Relaxed surfaces of CsGaF2O (Pbcm)

Miller indices refer to the conventional cell with roughly a = 5.7 Å, b = 11.7 Å, c = 6.0 Å. A slab's termination, or an adsorbate's site, needn't be the most stable one. Unless it was free, the lattice is the bulk crystal's, which may come from another functional.

A (130) slab (16 Cs, 32 F, 16 Ga and 16 O atoms), relaxed in r2SCAN with the first 44 atoms held:
80
Lattice="5.9243 0 0 0 20.1087 0 0 0 32.3565" pbc="T T F"
Ga 4.443 8.836 12.661
F 4.443 19.439 12.663
F 1.481 4.829 13.189
Ga 1.481 15.432 13.191
O 0 16.362 13.55
O 2.962 16.362 13.55
F 1.481 2.045 13.661
Cs 1.481 19.027 13.828
F 1.481 13.806 14.031
Cs 4.443 12.575 14.15
F 4.443 9.333 14.409
Ga 4.443 16.487 14.54
Ga 1.481 3.622 14.564
F 1.481 10.776 14.695
Cs 1.481 7.533 14.954
F 4.443 6.303 15.073
Cs 4.443 1.082 15.276
F 4.443 18.064 15.443
O 0 3.746 15.554
O 2.962 3.746 15.554
Ga 4.443 4.677 15.913
F 4.443 15.28 15.915
F 1.481 0.669 16.441
Ga 1.481 11.272 16.443
O 0 12.203 16.803
O 2.962 12.203 16.803
F 1.481 17.994 16.913
Cs 1.481 14.867 17.081
F 1.481 9.647 17.283
Cs 4.443 8.416 17.403
F 4.443 5.173 17.661
Ga 4.443 12.328 17.793
Ga 1.481 19.571 17.816
F 1.481 6.617 17.948
Cs 1.481 3.374 18.206
F 4.443 2.143 18.326
Cs 4.443 17.031 18.528
F 4.443 13.905 18.696
O 0 19.695 18.806
O 2.962 19.695 18.806
Ga 4.443 0.517 19.166
F 4.443 11.12 19.168
Ga 1.481 7.113 19.696
F 1.481 16.619 19.694
F 1.481 18.443 8.466
Ga 1.481 19.328 10.001
F 1.481 9.08 10.058
O 0.06 0.268 10.315
O 2.902 0.268 10.315
F 1.481 6.14 10.537
Cs 1.481 2.847 10.684
Cs 4.443 16.882 10.784
Ga 4.443 0.424 11.169
F 1.481 17.885 11.152
Ga 1.481 7.784 11.306
F 1.481 14.73 11.513
Cs 1.481 11.515 11.578
F 4.443 2.148 11.849
F 4.443 10.537 11.933
Cs 4.443 5.289 12.1
O 0.008 7.906 12.337
O 2.955 7.906 12.337
O 2.97 8.043 20.019
O 5.917 8.043 20.019
Cs 1.481 10.661 20.256
F 1.481 5.412 20.423
F 1.481 13.802 20.508
F 4.443 1.219 20.844
Cs 4.443 4.434 20.778
Ga 4.443 8.165 21.05
Ga 1.481 15.525 21.188
F 4.443 18.173 21.205
Cs 1.481 19.176 21.573
Cs 4.443 13.103 21.672
F 4.443 9.809 21.82
O 3.022 15.682 22.041
O 5.864 15.682 22.041
F 4.443 6.869 22.299
Ga 4.443 16.73 22.356
F 4.443 17.615 23.89
